Relaxed surfaces of Ni3N (P6322)

Miller indices refer to the conventional cell with roughly a = 4.6 Å, c = 4.2 Å. A slab's termination, or an adsorbate's site, needn't be the most stable one. Unless it was free, the lattice is the bulk crystal's, which may come from another functional.

A (11-21) slab (8 N and 24 Ni atoms), relaxed in RPBE with the first 16 atoms held:
32
Lattice="6.3654 0 0 1.2536 6.2407 0 0 0 21.3408" pbc="T T F"
N 3.661 4.783 5.919
Ni 2.431 3.71 6.593
N 6.926 3.856 6.694
Ni 7.084 5.708 6.742
Ni 4.033 1.669 6.787
Ni 5.03 4.064 6.794
Ni 3.35 6.207 6.919
Ni 6.715 2.047 7
N 5.401 0.948 7.792
Ni 2.393 1.96 8.639
Ni 7.044 4.042 8.651
Ni 5.35 6.11 8.651
N 2.218 0.079 8.818
Ni 0.339 0.278 8.997
Ni 5.001 2.369 8.985
Ni 3.307 4.436 8.985
N 1.979 3.387 9.836
Ni 2.388 0.198 10.682
Ni 0.717 2.256 10.729
Ni 5.337 4.393 10.704
N 5.195 2.505 10.862
Ni 3.311 2.738 11.013
Ni 1.587 4.803 11.015
Ni 5.012 0.61 11.063
N 4.931 5.829 12.035
Ni 0.703 0.499 12.671
Ni 5.4 2.61 12.67
Ni 3.617 4.729 12.761
Ni 3.2 1.139 12.887
Ni 1.585 3.064 12.939
N 1.788 4.894 13.025
Ni 6.314 5.035 12.976

A (11-21) slab (8 N and 24 Ni atoms), relaxed in RPBE with the first 16 atoms held:
32
Lattice="6.3654 0 0 1.2536 6.2407 0 0 0 21.3408" pbc="T T F"
N 1.788 4.891 5.815
Ni 3.213 1.111 5.926
Ni 1.583 3.055 5.893
Ni 6.311 5.036 5.868
Ni 3.619 4.73 6.081
Ni 0.698 0.502 6.171
Ni 5.398 2.605 6.164
N 4.934 5.822 6.82
Ni 5.011 0.618 7.804
Ni 3.297 2.701 7.792
Ni 1.593 4.791 7.804
N 5.176 2.501 7.971
Ni 2.383 0.224 8.138
Ni 0.689 2.292 8.138
Ni 5.35 4.383 8.15
N 1.993 3.37 8.997
Ni 0.34 0.277 9.841
Ni 5.022 2.359 9.84
Ni 3.318 4.428 9.839
N 2.233 0.067 10.009
Ni 2.368 1.948 10.175
Ni 7.035 4.014 10.197
Ni 5.364 6.058 10.195
N 5.397 0.936 11.145
Ni 6.728 2.024 11.866
Ni 3.351 6.189 11.906
Ni 3.991 1.668 12.037
Ni 5.039 4.047 12.048
Ni 7.105 5.677 12.115
Ni 2.443 3.698 12.242
N 6.937 3.831 12.154
N 3.67 4.774 12.917

A (11-21) slab with CO added as an adsorbate (1 C, 8 N, 24 Ni and 1 O atoms), relaxed in RPBE with the first 16 atoms held:
34
Lattice="6.3654 0 0 1.2536 6.2407 0 0 0 21.3408" pbc="T T F"
N 3.661 4.783 5.919
Ni 2.431 3.71 6.593
N 6.926 3.856 6.694
Ni 7.084 5.708 6.742
Ni 4.033 1.669 6.787
Ni 5.03 4.064 6.794
Ni 3.35 6.207 6.919
Ni 6.715 2.047 7
N 5.401 0.948 7.792
Ni 2.393 1.96 8.639
Ni 7.044 4.042 8.651
Ni 5.35 6.11 8.651
N 2.218 0.079 8.818
Ni 0.339 0.278 8.997
Ni 5.001 2.369 8.985
Ni 3.307 4.436 8.985
N 1.98 3.383 9.839
Ni 2.382 0.206 10.675
Ni 0.712 2.261 10.709
Ni 5.344 4.393 10.69
N 5.198 2.5 10.861
Ni 3.315 2.728 11.001
Ni 1.584 4.787 11.041
Ni 5.016 0.62 11.094
N 4.946 5.812 12.011
Ni 5.371 2.654 12.659
Ni 3.613 4.73 12.724
Ni 0.716 0.539 12.777
Ni 3.141 1.099 12.93
Ni 1.634 3.036 13.048
N 1.787 4.894 12.999
Ni 6.327 5.032 12.957
C 1.749 1.556 14.234
O 1.632 1.356 15.403

A (11-21) slab with CO added as an adsorbate (1 C, 8 N, 24 Ni and 1 O atoms), relaxed in RPBE with the first 16 atoms held:
34
Lattice="6.3654 0 0 1.2536 6.2407 0 0 0 21.3408" pbc="T T F"
N 3.661 4.783 5.919
Ni 2.431 3.71 6.593
N 6.926 3.856 6.694
Ni 7.084 5.708 6.742
Ni 4.033 1.669 6.787
Ni 5.03 4.064 6.794
Ni 3.35 6.207 6.919
Ni 6.715 2.047 7
N 5.401 0.948 7.792
Ni 2.393 1.96 8.639
Ni 7.044 4.042 8.651
Ni 5.35 6.11 8.651
N 2.218 0.079 8.818
Ni 0.339 0.278 8.997
Ni 5.001 2.369 8.985
Ni 3.307 4.436 8.985
N 1.984 3.386 9.84
Ni 2.378 0.212 10.68
Ni 0.702 2.266 10.676
Ni 5.339 4.38 10.718
N 5.198 2.491 10.866
Ni 5.013 0.61 11.048
Ni 3.31 2.734 11.025
Ni 1.584 4.797 11.036
N 4.924 5.831 12.007
Ni 5.362 2.622 12.719
Ni 3.59 4.739 12.724
Ni 0.686 0.571 12.792
Ni 3.203 1.108 12.896
Ni 1.534 3.05 13.015
N 1.78 4.917 12.984
Ni 6.309 5.09 12.969
C 0.463 1.941 14.12
O 6.541 1.899 15.277

A (11-21) slab with CO added as an adsorbate (1 C, 8 N, 24 Ni and 1 O atoms), relaxed in RPBE with the first 16 atoms held:
34
Lattice="6.3654 0 0 1.2536 6.2407 0 0 0 21.3408" pbc="T T F"
N 3.661 4.783 5.919
Ni 2.431 3.71 6.593
N 6.926 3.856 6.694
Ni 7.084 5.708 6.742
Ni 4.033 1.669 6.787
Ni 5.03 4.064 6.794
Ni 3.35 6.207 6.919
Ni 6.715 2.047 7
N 5.401 0.948 7.792
Ni 2.393 1.96 8.639
Ni 7.044 4.042 8.651
Ni 5.35 6.11 8.651
N 2.218 0.079 8.818
Ni 0.339 0.278 8.997
Ni 5.001 2.369 8.985
Ni 3.307 4.436 8.985
N 1.98 3.383 9.835
Ni 2.381 0.201 10.675
Ni 0.705 2.274 10.73
Ni 5.342 4.394 10.722
N 5.196 2.512 10.878
Ni 3.313 2.743 11.004
Ni 1.585 4.805 11.003
Ni 5.011 0.619 11.05
N 4.934 5.835 12.013
Ni 0.708 0.494 12.649
Ni 3.608 4.738 12.732
Ni 5.353 2.579 12.779
Ni 3.181 1.134 12.872
Ni 1.597 3.076 12.919
N 1.792 4.905 13.017
Ni 6.323 5.075 12.968
C 5.384 2.529 14.532
O 5.4 2.494 15.691
